Relaxed structures: Pm-3m YPt3(110) on I-42d CuPN2(110)

4 cells of YPt3(110) on 4 of CuPN2(110), with [1-1-2] along [1-11]; the film is strained by +3.5% and −1.4% in the plane and −0.4% along its normal. The learned potential PET-MAD placed the film on the substrate, for up to three pairs of terminations. DFT then relaxed up to 6 Å on each side of the interface, with the rest of the substrate held and the rest of the film rigid, and the same atoms of each slab alone.

The interface (48 Cu, 96 N, 48 P, 48 Pt and 16 Y atoms), relaxed in r2SCAN+rVV10:
256
Lattice="-9.9193 0 0 -3.026 -9.729 0 0 0 43.2" pbc="T T F"
N -11.764 -6.481 6.731
N -6.804 -6.481 6.731
N -7.771 -1.616 6.731
N -2.811 -1.616 6.731
Cu -8.216 -7.653 7.023
Cu -3.257 -7.653 7.023
Cu -9.183 -2.788 7.023
Cu -4.224 -2.788 7.023
N -8.933 -9.387 7.497
N -3.974 -9.387 7.497
N -9.9 -4.523 7.497
N -4.94 -4.523 7.497
P -11.354 -5.272 7.587
P -6.395 -5.272 7.587
P -7.362 -0.407 7.587
P -2.402 -0.407 7.587
N -11.398 -9.226 8.528
N -6.439 -9.226 8.528
Cu -10.912 -7.226 8.534
Cu -5.952 -7.226 8.534
N -7.405 -4.361 8.528
N -2.446 -4.361 8.528
Cu -6.919 -2.361 8.534
Cu -1.959 -2.361 8.534
P -8.961 -4.87 8.802
P -4.001 -4.87 8.802
P -4.968 -0.005 8.802
P -0.008 -0.005 8.802
N -9.046 -6.489 9.068
N -4.086 -6.489 9.068
N -10.013 -1.625 9.068
N -5.053 -1.625 9.068
N -8.577 -8.916 10.123
N -3.617 -8.916 10.123
N -9.544 -4.052 10.123
N -4.584 -4.052 10.123
Cu -11.436 -4.881 10.346
Cu -6.476 -4.881 10.346
Cu -7.443 -0.016 10.346
Cu -2.484 -0.016 10.346
P -8.467 -7.292 10.363
P -3.508 -7.292 10.363
P -9.434 -2.427 10.363
P -4.475 -2.427 10.363
N -11.845 -6.9 10.596
N -6.885 -6.9 10.596
N -7.852 -2.035 10.596
N -2.893 -2.035 10.596
N -9.371 -6.888 11.683
N -4.411 -6.888 11.683
N -10.338 -2.023 11.683
N -5.378 -2.023 11.683
P -10.949 -7.297 11.917
P -5.989 -7.297 11.917
Cu -8.952 -4.864 11.917
Cu -3.993 -4.864 11.917
P -6.956 -2.432 11.917
P -1.996 -2.432 11.917
Cu -4.96 0 11.917
Cu 0 0 11.917
N -11.037 -8.915 12.183
N -6.078 -8.915 12.183
N -7.044 -4.051 12.183
N -2.085 -4.051 12.183
N -11.521 -6.483 13.224
N -6.561 -6.483 13.224
N -7.528 -1.618 13.224
N -2.568 -1.618 13.224
Cu -8.469 -7.297 13.49
Cu -3.509 -7.297 13.49
P -6.473 -4.864 13.49
P -1.513 -4.864 13.49
Cu -9.436 -2.432 13.49
Cu -4.476 -2.432 13.49
P -7.439 0 13.49
P -2.48 0 13.49
N -8.895 -9.327 13.756
N -3.936 -9.327 13.756
N -9.862 -4.462 13.756
N -4.903 -4.462 13.756
N -11.375 -9.327 14.797
N -6.416 -9.327 14.797
N -7.382 -4.462 14.797
N -2.423 -4.462 14.797
Cu -10.949 -7.297 15.063
Cu -5.989 -7.297 15.063
P -8.952 -4.864 15.063
P -3.993 -4.864 15.063
Cu -6.956 -2.432 15.063
Cu -1.996 -2.432 15.063
P -4.96 0 15.063
P 0 0 15.063
N -9.041 -6.483 15.33
N -4.081 -6.483 15.33
N -10.008 -1.618 15.33
N -5.048 -1.618 15.33
N -8.557 -8.915 16.37
N -3.598 -8.915 16.37
N -9.524 -4.051 16.37
N -4.565 -4.051 16.37
P -8.469 -7.297 16.637
P -3.509 -7.297 16.637
Cu -6.473 -4.864 16.637
Cu -1.513 -4.864 16.637
P -9.436 -2.432 16.637
P -4.476 -2.432 16.637
Cu -7.439 0 16.637
Cu -2.48 0 16.637
N -11.859 -6.895 16.903
N -6.899 -6.895 16.903
N -7.866 -2.03 16.903
N -2.906 -2.03 16.903
N -9.379 -6.895 17.944
N -4.419 -6.895 17.944
N -10.346 -2.03 17.944
N -5.386 -2.03 17.944
P -10.949 -7.297 18.21
P -5.989 -7.297 18.21
Cu -8.952 -4.864 18.21
Cu -3.993 -4.864 18.21
P -6.956 -2.432 18.21
P -1.996 -2.432 18.21
Cu -4.96 0 18.21
Cu 0 0 18.21
N -11.037 -8.915 18.476
N -6.078 -8.915 18.476
N -7.044 -4.051 18.476
N -2.085 -4.051 18.476
N -11.521 -6.483 19.517
N -6.561 -6.483 19.517
N -7.528 -1.618 19.517
N -2.568 -1.618 19.517
P -10.462 -9.724 19.795
P -5.504 -9.724 19.793
Cu -8.466 -7.301 19.791
Cu -3.503 -7.299 19.773
P -11.422 -4.863 19.779
P -6.469 -4.863 19.785
Cu -9.43 -2.428 19.762
Cu -4.472 -2.42 19.78
N -8.882 -9.34 20.044
N -3.925 -9.334 20.03
N -9.849 -4.453 20.029
N -4.896 -4.443 20.029
N -11.366 -9.302 21.107
N -6.41 -9.315 21.111
N -7.359 -4.471 21.102
N -2.416 -4.468 21.09
P -8.937 -4.874 21.345
P -4 -4.884 21.336
P -12.942 -9.726 21.362
Cu -11.029 -7.288 21.398
Cu -6.084 -7.293 21.394
Cu -6.916 -2.442 21.395
Cu -1.956 -2.418 21.384
P -4.961 -0.007 21.381
N -9.108 -6.495 21.584
N -4.156 -6.505 21.55
N -9.934 -1.634 21.579
N -4.992 -1.644 21.621
N -3.667 -8.936 22.637
N -8.621 -8.935 22.663
N -9.472 -4.064 22.651
N -4.539 -4.106 22.677
P -8.605 -7.318 22.937
P -3.647 -7.327 22.903
Cu -11.349 -4.851 22.912
P -4.408 -2.48 22.938
P -9.333 -2.447 22.905
Cu -7.37 -0.066 23.035
Cu -2.441 -0.066 22.998
N -11.993 -6.836 23.143
N -7.03 -6.845 23.163
Cu -6.458 -4.856 23.168
N -2.844 -2.051 23.235
N -7.777 -2.032 23.245
N -10.252 -1.998 24.147
N -9.553 -6.881 24.233
N -4.563 -6.857 24.184
N -5.307 -2.124 24.228
P -11.169 -7.343 24.532
P -6.149 -7.34 24.519
Cu -3.465 -5.096 24.482
P -1.855 -2.497 24.545
N -11.23 -8.983 24.584
N -6.205 -8.983 24.606
P -6.875 -2.526 24.62
N -1.812 -4.13 24.7
Cu -8.587 -5.232 24.779
N -7.076 -4.105 24.936
Cu -4.732 -0.411 24.921
Cu -9.736 -0.359 25.079
Pt -2.545 -6.665 26.342
Pt -7.333 -6.874 26.438
Pt -10.107 -3.947 26.397
Pt -6.051 -9.156 26.643
Pt -11.004 -8.974 26.617
Pt -1.577 -1.692 26.631
Pt -6.608 -1.416 26.562
Pt -4.383 -4.471 26.664
Y -7.143 -4.166 27.394
Y -10.148 -6.482 27.79
Y -4.021 -1.801 27.842
Pt -8.562 -8.964 27.915
Y -3.565 -8.993 27.9
Pt -8.914 -1.791 27.865
Pt -5.187 -6.645 27.975
Pt -2.197 -4.156 28.054
Pt -7.774 -6.532 29.247
Pt -9.552 -4.135 29.241
Pt -6.069 -9.066 29.325
Pt -11.014 -8.961 29.32
Pt -2.79 -6.611 29.317
Pt -4.666 -4.143 29.347
Pt -6.389 -1.774 29.315
Pt -1.402 -1.686 29.348
Pt -7.109 -4.16 30.638
Pt -3.604 -9.007 30.735
Pt -10.264 -6.541 30.694
Y -8.815 -1.709 30.747
Pt -3.868 -1.727 30.721
Y -8.567 -9.011 30.759
Y -5.336 -6.588 30.778
Y -2.112 -4.153 30.805
Pt -11.05 -9.023 32.182
Pt -6.112 -9.004 32.18
Pt -7.814 -6.591 32.182
Pt -2.875 -6.572 32.18
Pt -4.577 -4.159 32.182
Pt -9.558 -4.14 32.18
Pt -6.322 -1.707 32.18
Pt -1.341 -1.726 32.182
Y -3.622 -9.014 33.587
Y -10.305 -6.582 33.587
Y -7.069 -4.149 33.587
Y -3.833 -1.717 33.587
Pt -8.579 -9.012 33.684
Pt -5.342 -6.579 33.684
Pt -2.106 -4.147 33.684
Pt -8.789 -1.715 33.684
Pt -11.035 -9.042 35.165
Pt -6.124 -8.988 35.166
Pt -7.799 -6.609 35.165
Pt -2.888 -6.556 35.166
Pt -4.562 -4.177 35.165
Pt -9.571 -4.124 35.166
Pt -6.334 -1.692 35.166
Pt -1.326 -1.745 35.165
Pt -3.618 -9.018 36.296
Pt -10.301 -6.585 36.296
Pt -7.064 -4.153 36.296
Pt -3.828 -1.721 36.296
Y -8.584 -9.013 36.498
Y -5.347 -6.581 36.498
Y -2.111 -4.149 36.498
Y -8.794 -1.716 36.498

The strained slab of Pm-3m YPt3(110) alone (48 Pt and 16 Y atoms), relaxed in r2SCAN+rVV10:
64
Lattice="-9.9193 0 0 -3.026 -9.729 0 0 0 23.04" pbc="T T F"
Pt -6.137 -9.066 6.588
Pt -11.036 -8.987 6.588
Pt -7.682 -6.763 6.583
Pt -2.855 -6.594 6.589
Pt -4.49 -4.363 6.583
Pt -9.657 -3.96 6.584
Pt -1.373 -1.728 6.589
Pt -6.466 -1.561 6.583
Y -10.246 -6.536 7.735
Y -7.074 -4.162 7.701
Y -3.901 -1.787 7.735
Y -3.627 -9.026 7.772
Pt -8.587 -9.027 7.924
Pt -5.329 -6.622 7.931
Pt -2.114 -4.162 7.926
Pt -8.818 -1.701 7.931
Pt -6.101 -9.053 9.316
Pt -11.072 -8.999 9.316
Pt -7.822 -6.585 9.313
Pt -2.851 -6.61 9.315
Pt -9.546 -4.159 9.312
Pt -4.602 -4.165 9.312
Pt -6.326 -1.739 9.312
Pt -1.378 -1.713 9.316
Y -8.587 -9.027 10.748
Pt -3.627 -9.027 10.69
Pt -10.3 -6.588 10.675
Pt -7.074 -4.162 10.663
Y -2.114 -4.162 10.749
Pt -3.847 -1.736 10.675
Y -5.348 -6.597 10.751
Y -8.8 -1.727 10.751
Pt -11.056 -9.036 12.147
Pt -6.118 -9.017 12.145
Pt -7.82 -6.604 12.147
Pt -2.881 -6.585 12.145
Pt -9.564 -4.153 12.145
Pt -4.583 -4.172 12.147
Pt -6.328 -1.721 12.145
Pt -1.347 -1.74 12.147
Pt -8.585 -9.025 13.649
Y -3.628 -9.027 13.552
Y -10.311 -6.595 13.552
Pt -5.348 -6.593 13.649
Y -7.075 -4.163 13.552
Pt -2.112 -4.16 13.649
Pt -8.795 -1.728 13.649
Y -3.839 -1.73 13.552
Pt -11.041 -9.055 15.13
Pt -6.13 -9.001 15.13
Pt -7.805 -6.623 15.13
Pt -2.894 -6.569 15.13
Pt -4.569 -4.19 15.13
Pt -9.577 -4.137 15.13
Pt -1.332 -1.758 15.13
Pt -6.34 -1.705 15.13
Pt -3.624 -9.031 16.261
Pt -10.307 -6.598 16.261
Pt -7.07 -4.166 16.261
Pt -3.834 -1.734 16.261
Y -8.59 -9.026 16.462
Y -5.353 -6.594 16.462
Y -2.117 -4.162 16.462
Y -8.8 -1.73 16.462

The interface (48 Cu, 96 N, 48 P, 48 Pt and 16 Y atoms), relaxed in r2SCAN+rVV10:
256
Lattice="-9.9193 0 0 -3.026 -9.729 0 0 0 44.8" pbc="T T F"
N -11.764 -6.481 7.278
N -6.804 -6.481 7.278
N -7.771 -1.616 7.278
N -2.811 -1.616 7.278
Cu -8.216 -7.653 7.57
Cu -3.257 -7.653 7.57
Cu -9.183 -2.788 7.57
Cu -4.224 -2.788 7.57
N -8.933 -9.387 8.044
N -3.974 -9.387 8.044
N -9.9 -4.523 8.044
N -4.94 -4.523 8.044
P -11.354 -5.272 8.134
P -6.395 -5.272 8.134
P -7.362 -0.407 8.134
P -2.402 -0.407 8.134
N -11.398 -9.226 9.075
N -6.439 -9.226 9.075
Cu -10.912 -7.226 9.081
Cu -5.952 -7.226 9.081
N -7.405 -4.361 9.075
N -2.446 -4.361 9.075
Cu -6.919 -2.361 9.081
Cu -1.959 -2.361 9.081
P -8.961 -4.87 9.349
P -4.001 -4.87 9.349
P -4.968 -0.005 9.349
P -0.008 -0.005 9.349
N -9.046 -6.489 9.615
N -4.086 -6.489 9.615
N -10.013 -1.625 9.615
N -5.053 -1.625 9.615
N -8.577 -8.916 10.67
N -3.617 -8.916 10.67
N -9.544 -4.052 10.67
N -4.584 -4.052 10.67
P -8.467 -7.292 10.91
P -3.508 -7.292 10.91
Cu -11.436 -4.881 10.893
Cu -6.476 -4.881 10.893
P -9.434 -2.427 10.91
P -4.475 -2.427 10.91
Cu -7.443 -0.016 10.893
Cu -2.484 -0.016 10.893
N -11.845 -6.9 11.143
N -6.885 -6.9 11.143
N -7.852 -2.035 11.143
N -2.893 -2.035 11.143
N -9.371 -6.888 12.23
N -4.411 -6.888 12.23
N -10.338 -2.023 12.23
N -5.378 -2.023 12.23
P -10.949 -7.297 12.464
P -5.989 -7.297 12.464
Cu -8.952 -4.864 12.464
Cu -3.993 -4.864 12.464
P -6.956 -2.432 12.464
P -1.996 -2.432 12.464
Cu -4.96 0 12.464
Cu 0 0 12.464
N -11.037 -8.915 12.73
N -6.078 -8.915 12.73
N -7.044 -4.051 12.73
N -2.085 -4.051 12.73
N -11.521 -6.483 13.771
N -6.561 -6.483 13.771
N -7.528 -1.618 13.771
N -2.568 -1.618 13.771
Cu -8.469 -7.297 14.037
Cu -3.509 -7.297 14.037
P -6.473 -4.864 14.037
P -1.513 -4.864 14.037
Cu -9.436 -2.432 14.037
Cu -4.476 -2.432 14.037
P -7.439 0 14.037
P -2.48 0 14.037
N -8.895 -9.327 14.304
N -3.936 -9.327 14.304
N -9.862 -4.462 14.304
N -4.903 -4.462 14.304
N -11.375 -9.327 15.344
N -6.416 -9.327 15.344
N -7.382 -4.462 15.344
N -2.423 -4.462 15.344
Cu -10.949 -7.297 15.61
Cu -5.989 -7.297 15.61
P -8.952 -4.864 15.61
P -3.993 -4.864 15.61
Cu -6.956 -2.432 15.61
Cu -1.996 -2.432 15.61
P -4.96 0 15.61
P 0 0 15.61
N -9.041 -6.483 15.877
N -4.081 -6.483 15.877
N -10.008 -1.618 15.877
N -5.048 -1.618 15.877
N -8.557 -8.915 16.918
N -3.598 -8.915 16.918
N -9.524 -4.051 16.918
N -4.565 -4.051 16.918
P -8.469 -7.297 17.184
P -3.509 -7.297 17.184
Cu -6.473 -4.864 17.184
Cu -1.513 -4.864 17.184
P -9.436 -2.432 17.184
P -4.476 -2.432 17.184
Cu -7.439 0 17.184
Cu -2.48 0 17.184
N -11.859 -6.895 17.45
N -6.899 -6.895 17.45
N -7.866 -2.03 17.45
N -2.906 -2.03 17.45
N -9.379 -6.895 18.491
N -4.419 -6.895 18.491
N -10.346 -2.03 18.491
N -5.386 -2.03 18.491
P -10.949 -7.297 18.757
P -5.989 -7.297 18.757
Cu -8.952 -4.864 18.757
Cu -3.993 -4.864 18.757
P -6.956 -2.432 18.757
P -1.996 -2.432 18.757
Cu -4.96 0 18.757
Cu 0 0 18.757
N -11.037 -8.915 19.024
N -6.078 -8.915 19.024
N -7.044 -4.051 19.024
N -2.085 -4.051 19.024
N -11.521 -6.483 20.064
N -6.561 -6.483 20.064
N -7.528 -1.618 20.064
N -2.568 -1.618 20.064
P -10.467 -9.72 20.341
P -5.509 -9.725 20.345
Cu -8.47 -7.284 20.339
P -11.428 -4.863 20.335
P -6.459 -4.866 20.325
Cu -9.439 -2.424 20.321
Cu -4.471 -2.436 20.332
Cu -3.502 -7.28 20.375
N -8.889 -9.325 20.572
N -3.935 -9.303 20.607
N -9.851 -4.462 20.564
N -4.88 -4.477 20.603
N -6.41 -9.311 21.644
N -7.406 -4.465 21.598
N -2.385 -4.448 21.633
N -11.368 -9.293 21.666
P -7.977 -9.72 21.891
P -3.028 -9.712 21.92
Cu -5.944 -7.291 21.909
P -8.989 -4.877 21.901
P -3.923 -4.863 21.909
Cu -1.983 -2.467 21.934
Cu -6.94 -2.449 21.889
Cu -11.025 -7.286 22.055
N -10.004 -1.613 22.128
N -9.112 -6.5 22.159
N -5.051 -1.618 22.16
N -4.034 -6.477 22.251
N -8.579 -8.945 23.182
N -9.536 -4.064 23.192
N -4.481 -4.015 23.203
N -3.606 -8.917 23.268
Cu -6.45 -4.845 23.296
P -9.38 -2.461 23.413
P -8.485 -7.337 23.451
P -4.409 -2.39 23.466
P -3.521 -7.291 23.609
N -6.92 -6.866 23.639
Cu -7.38 -0.02 23.617
N -7.806 -2.013 23.671
N -2.869 -1.834 23.692
Cu -5.513 -9.538 23.874
N -11.882 -6.836 23.996
N -10.229 -2.035 24.729
N -9.309 -7.01 24.827
N -5.325 -2.114 24.845
N -4.504 -6.938 24.889
N -7.195 -4.176 24.944
Cu -2.01 -5.09 24.97
Cu -9.064 -4.958 25.042
Cu -4.543 -4.952 24.995
Cu -9.6 -0.151 24.969
P -6.161 -7.158 25.105
P -7.016 -2.539 25.126
P -1.916 -2.033 25.094
P -10.86 -7.474 25.247
N -10.957 -9.083 25.426
Cu -4.572 -0.41 25.404
N -6.509 -8.639 25.639
N -2.382 -3.443 25.752
Pt -6.798 -5.439 26.51
Pt -1.673 -0.308 26.602
Pt -4.389 -3.112 26.691
Pt -11.116 -6.462 27.205
Y -8.108 -7.963 27.378
Y -8.186 -0.764 27.365
Y -4.381 -5.941 27.641
Pt -9.084 -4.886 27.679
Y -1.557 -3.243 27.815
Pt -3.063 -8.301 27.902
Pt -6.683 -3.166 27.968
Pt -3.697 -0.854 28.058
Pt -5.624 -8.248 29.179
Pt -10.543 -8.134 29.243
Pt -7.042 -5.91 29.168
Pt -0.865 -0.798 29.238
Pt -4.062 -3.411 29.285
Pt -5.989 -0.695 29.259
Pt -2.314 -5.604 29.447
Pt -9.066 -2.934 29.371
Pt -8.078 -8.107 30.596
Y -9.676 -5.644 30.567
Y -3.132 -8.121 30.736
Pt -4.811 -5.746 30.694
Y -6.561 -3.262 30.743
Pt -1.592 -3.212 30.722
Pt -8.304 -0.741 30.686
Y -3.357 -0.838 30.76
Pt -10.555 -8.116 32.145
Pt -5.596 -8.116 32.145
Pt -7.319 -5.684 32.145
Pt -2.359 -5.684 32.145
Pt -9.042 -3.252 32.145
Pt -4.082 -3.252 32.145
Pt -5.806 -0.819 32.145
Pt -0.846 -0.819 32.145
Y -8.071 -8.121 33.55
Y -4.835 -5.689 33.55
Y -1.598 -3.257 33.55
Y -8.281 -0.825 33.55
Pt -3.094 -8.149 33.623
Pt -9.777 -5.717 33.623
Pt -6.541 -3.285 33.623
Pt -3.305 -0.852 33.623
Pt -5.564 -8.155 34.966
Pt -10.581 -8.073 35.046
Pt -2.328 -5.723 34.966
Pt -7.345 -5.641 35.046
Pt -9.011 -3.291 34.966
Pt -4.109 -3.209 35.046
Pt -5.775 -0.859 34.966
Pt -0.872 -0.776 35.046
Pt -8.159 -7.981 36.346
Pt -4.923 -5.549 36.346
Pt -1.687 -3.117 36.346
Pt -8.37 -0.684 36.346
Y -3.121 -8.051 36.598
Y -9.804 -5.619 36.598
Y -6.568 -3.186 36.598
Y -3.332 -0.754 36.598
Pt -5.822 -7.737 37.584
Pt -2.585 -5.305 37.584
Pt -9.268 -2.873 37.584
Pt -6.032 -0.441 37.584

The strained slab of Pm-3m YPt3(110) alone (48 Pt and 16 Y atoms), relaxed in r2SCAN+rVV10:
64
Lattice="-9.9193 0 0 -3.026 -9.729 0 0 0 24" pbc="T T F"
Pt -10.818 -7.798 6.571
Pt -7.581 -5.366 6.571
Pt -4.345 -2.933 6.571
Pt -1.109 -0.501 6.57
Y -8.135 -8.106 7.564
Y -4.898 -5.673 7.564
Y -1.662 -3.241 7.564
Y -8.345 -0.809 7.564
Pt -3.247 -8.029 7.807
Pt -9.93 -5.597 7.807
Pt -6.694 -3.164 7.807
Pt -3.457 -0.732 7.807
Pt -5.681 -8.11 9.103
Pt -2.445 -5.678 9.103
Pt -9.128 -3.246 9.103
Pt -5.892 -0.814 9.103
Pt -10.593 -8.181 9.162
Pt -7.357 -5.749 9.162
Pt -4.121 -3.316 9.162
Pt -0.884 -0.884 9.162
Pt -8.111 -8.193 10.508
Pt -4.874 -5.761 10.508
Pt -1.638 -3.329 10.508
Pt -8.321 -0.896 10.508
Y -3.171 -8.163 10.602
Y -9.854 -5.731 10.602
Y -6.618 -3.299 10.602
Y -3.382 -0.867 10.602
Pt -10.613 -8.161 12.001
Pt -5.653 -8.161 12.001
Pt -7.377 -5.728 12.001
Pt -2.417 -5.728 12.001
Pt -9.1 -3.296 12.001
Pt -4.14 -3.296 12.001
Pt -5.864 -0.864 12.001
Pt -0.904 -0.864 12.001
Y -8.129 -8.166 13.405
Y -4.892 -5.734 13.405
Y -1.656 -3.302 13.405
Y -8.339 -0.869 13.405
Pt -3.152 -8.194 13.479
Pt -9.835 -5.761 13.479
Pt -6.599 -3.329 13.479
Pt -3.362 -0.897 13.479
Pt -5.622 -8.2 14.822
Pt -2.386 -5.768 14.822
Pt -9.069 -3.335 14.822
Pt -5.832 -0.903 14.822
Pt -10.639 -8.118 14.902
Pt -7.403 -5.685 14.902
Pt -4.167 -3.253 14.902
Pt -0.93 -0.821 14.902
Pt -8.217 -8.026 16.202
Pt -4.981 -5.593 16.202
Pt -1.744 -3.161 16.202
Pt -8.427 -0.729 16.202
Y -3.179 -8.095 16.454
Y -9.862 -5.663 16.454
Y -6.626 -3.231 16.454
Y -3.39 -0.799 16.454
Pt -5.879 -7.782 17.439
Pt -2.643 -5.35 17.439
Pt -9.326 -2.917 17.439
Pt -6.09 -0.485 17.439

The interface (48 Cu, 96 N, 48 P, 48 Pt and 16 Y atoms), relaxed in r2SCAN+rVV10:
256
Lattice="-9.9193 0 0 -3.026 -9.729 0 0 0 43.2" pbc="T T F"
N -11.764 -6.481 6.67
N -6.804 -6.481 6.67
N -7.771 -1.616 6.67
N -2.811 -1.616 6.67
Cu -8.216 -7.653 6.963
Cu -3.257 -7.653 6.963
Cu -9.183 -2.788 6.963
Cu -4.224 -2.788 6.963
N -8.933 -9.387 7.437
N -3.974 -9.387 7.437
N -9.9 -4.523 7.437
N -4.94 -4.523 7.437
P -11.354 -5.272 7.527
P -6.395 -5.272 7.527
P -7.362 -0.407 7.527
P -2.402 -0.407 7.527
N -11.398 -9.226 8.468
N -6.439 -9.226 8.468
Cu -10.912 -7.226 8.473
Cu -5.952 -7.226 8.473
N -7.405 -4.361 8.468
N -2.446 -4.361 8.468
Cu -6.919 -2.361 8.473
Cu -1.959 -2.361 8.473
P -8.961 -4.87 8.741
P -4.001 -4.87 8.741
P -4.968 -0.005 8.741
P -0.008 -0.005 8.741
N -9.046 -6.489 9.008
N -4.086 -6.489 9.008
N -10.013 -1.625 9.008
N -5.053 -1.625 9.008
N -8.577 -8.916 10.063
N -3.617 -8.916 10.063
N -9.544 -4.052 10.063
N -4.584 -4.052 10.063
P -8.467 -7.292 10.303
P -3.508 -7.292 10.303
Cu -11.436 -4.881 10.286
Cu -6.476 -4.881 10.286
P -9.434 -2.427 10.303
P -4.475 -2.427 10.303
Cu -7.443 -0.016 10.286
Cu -2.484 -0.016 10.286
N -11.845 -6.9 10.536
N -6.885 -6.9 10.536
N -7.852 -2.035 10.536
N -2.893 -2.035 10.536
N -9.371 -6.888 11.623
N -4.411 -6.888 11.623
N -10.338 -2.023 11.623
N -5.378 -2.023 11.623
P -10.949 -7.297 11.857
P -5.989 -7.297 11.857
Cu -8.952 -4.864 11.857
Cu -3.993 -4.864 11.857
P -6.956 -2.432 11.857
P -1.996 -2.432 11.857
Cu -4.96 0 11.857
Cu 0 0 11.857
N -11.037 -8.915 12.123
N -6.078 -8.915 12.123
N -7.044 -4.051 12.123
N -2.085 -4.051 12.123
N -11.521 -6.483 13.164
N -6.561 -6.483 13.164
N -7.528 -1.618 13.164
N -2.568 -1.618 13.164
Cu -8.469 -7.297 13.43
Cu -3.509 -7.297 13.43
P -6.473 -4.864 13.43
P -1.513 -4.864 13.43
Cu -9.436 -2.432 13.43
Cu -4.476 -2.432 13.43
P -7.439 0 13.43
P -2.48 0 13.43
N -8.895 -9.327 13.696
N -3.936 -9.327 13.696
N -9.862 -4.462 13.696
N -4.903 -4.462 13.696
N -11.375 -9.327 14.737
N -6.416 -9.327 14.737
N -7.382 -4.462 14.737
N -2.423 -4.462 14.737
Cu -10.949 -7.297 15.003
Cu -5.989 -7.297 15.003
P -8.952 -4.864 15.003
P -3.993 -4.864 15.003
Cu -6.956 -2.432 15.003
Cu -1.996 -2.432 15.003
P -4.96 0 15.003
P 0 0 15.003
N -9.041 -6.483 15.27
N -4.081 -6.483 15.27
N -10.008 -1.618 15.27
N -5.048 -1.618 15.27
N -8.557 -8.915 16.31
N -3.598 -8.915 16.31
N -9.524 -4.051 16.31
N -4.565 -4.051 16.31
P -8.469 -7.297 16.577
P -3.509 -7.297 16.577
Cu -6.473 -4.864 16.577
Cu -1.513 -4.864 16.577
P -9.436 -2.432 16.577
P -4.476 -2.432 16.577
Cu -7.439 0 16.577
Cu -2.48 0 16.577
N -11.859 -6.895 16.843
N -6.899 -6.895 16.843
N -7.866 -2.03 16.843
N -2.906 -2.03 16.843
N -9.379 -6.895 17.884
N -4.419 -6.895 17.884
N -10.346 -2.03 17.884
N -5.386 -2.03 17.884
P -10.949 -7.297 18.15
P -5.989 -7.297 18.15
Cu -8.952 -4.864 18.15
Cu -3.993 -4.864 18.15
P -6.956 -2.432 18.15
P -1.996 -2.432 18.15
Cu -4.96 0 18.15
Cu 0 0 18.15
N -11.037 -8.915 18.416
N -6.078 -8.915 18.416
N -7.044 -4.051 18.416
N -2.085 -4.051 18.416
N -11.521 -6.483 19.457
N -6.561 -6.483 19.457
N -7.528 -1.618 19.457
N -2.568 -1.618 19.457
P -5.51 -9.723 19.73
Cu -8.462 -7.298 19.714
P -11.428 -4.858 19.729
P -6.46 -4.86 19.733
Cu -9.432 -2.426 19.716
Cu -4.482 -2.427 19.747
P -7.435 0 19.722
Cu -3.52 -7.272 19.761
N -8.883 -9.334 19.989
N -3.932 -9.321 19.956
N -9.85 -4.46 19.971
N -4.882 -4.457 19.993
N -11.403 -9.309 20.999
N -6.39 -9.289 21.034
N -2.422 -4.455 21.046
N -7.347 -4.433 21.016
P -7.938 -9.716 21.297
Cu -10.943 -7.274 21.295
P -8.888 -4.857 21.265
P -4.015 -4.841 21.346
Cu -6.875 -2.444 21.298
P -0.029 -0.01 21.281
Cu -6.015 -7.303 21.387
Cu -2.011 -2.442 21.354
N -8.982 -6.48 21.536
N -10.038 -1.636 21.542
N -4.147 -6.466 21.6
N -4.955 -1.608 21.595
N -8.546 -8.877 22.581
N -3.672 -8.947 22.579
N -9.472 -4.079 22.577
Cu -10.443 -9.638 22.744
N -4.55 -4.027 22.659
Cu -11.346 -4.991 22.79
P -9.4 -2.465 22.839
P -8.432 -7.252 22.895
P -3.538 -7.33 22.873
P -4.392 -2.418 22.94
N -7.847 -1.915 23.012
N -11.882 -6.909 23.059
N -6.872 -6.85 23.262
N -2.804 -2.085 23.291
Cu -2.244 -0.122 23.5
Cu -5.731 -4.843 24.067
N -9.407 -6.857 24.165
N -10.267 -2.182 24.21
N -5.301 -1.881 24.207
N -4.356 -7.008 24.274
Cu -7.979 -9.53 24.386
Cu -8.508 -5.059 24.429
P -6.944 -2.173 24.407
N -11.166 -9.008 24.45
P -11.016 -7.38 24.46
P -1.861 -2.81 24.541
Cu -9.649 -0.379 24.509
N -1.873 -4.446 24.615
P -6.013 -7.316 24.65
N -7.152 -3.749 24.764
N -6.158 -8.922 24.992
Cu -3.585 -5.256 25.417
Pt -7.413 -0.502 25.971
Y -3.993 -8.375 26.518
Pt -5.831 -5.967 26.533
Y -10.678 -5.622 26.506
Y -4.168 -0.957 26.555
Pt -2.529 -3.204 26.683
Pt -8.873 -8.175 26.799
Y -7.585 -3.434 26.886
Pt -11.378 -8.206 27.989
Pt -3.209 -5.857 28.01
Pt -6.425 -8.292 28.14
Pt -8.221 -5.887 28.134
Pt -4.95 -3.555 28.111
Pt -1.724 -1.016 28.134
Pt -10.006 -3.408 28.23
Pt -6.492 -1.196 28.26
Pt -3.911 -8.328 29.432
Y -9.084 -0.953 29.423
Pt -10.676 -5.869 29.536
Y -8.94 -8.319 29.59
Y -5.672 -5.901 29.559
Pt -7.425 -3.489 29.648
Y -2.498 -3.453 29.624
Pt -4.126 -0.982 29.58
Pt -11.431 -8.293 30.976
Pt -6.408 -8.326 31.005
Pt -8.168 -5.871 31.011
Pt -3.199 -5.901 30.99
Pt -9.886 -3.399 31.026
Pt -4.941 -3.429 31.014
Pt -6.665 -1.012 31.023
Pt -1.638 -0.975 30.994
Pt -8.915 -8.298 32.431
Y -3.957 -8.299 32.435
Y -10.64 -5.867 32.435
Pt -5.679 -5.865 32.431
Y -7.404 -3.435 32.435
Pt -2.443 -3.433 32.431
Pt -9.126 -1.001 32.431
Y -4.167 -1.003 32.435
Pt -11.38 -8.322 33.822
Pt -6.449 -8.275 33.825
Pt -8.144 -5.89 33.822
Pt -3.213 -5.843 33.825
Pt -4.907 -3.457 33.822
Pt -9.896 -3.41 33.825
Pt -6.659 -0.978 33.825
Pt -1.671 -1.025 33.822
Pt -3.95 -8.295 35.273
Pt -10.633 -5.863 35.273
Pt -7.396 -3.43 35.273
Pt -4.16 -0.998 35.273
Y -8.916 -8.297 35.398
Y -5.68 -5.865 35.398
Y -2.444 -3.433 35.398
Y -9.127 -1.001 35.398
Pt -6.377 -8.363 36.561
Pt -11.45 -8.22 36.561
Pt -3.141 -5.931 36.561
Pt -8.214 -5.787 36.561
Pt -9.824 -3.499 36.561
Pt -4.977 -3.355 36.561
Pt -6.588 -1.067 36.561
Pt -1.741 -0.923 36.561
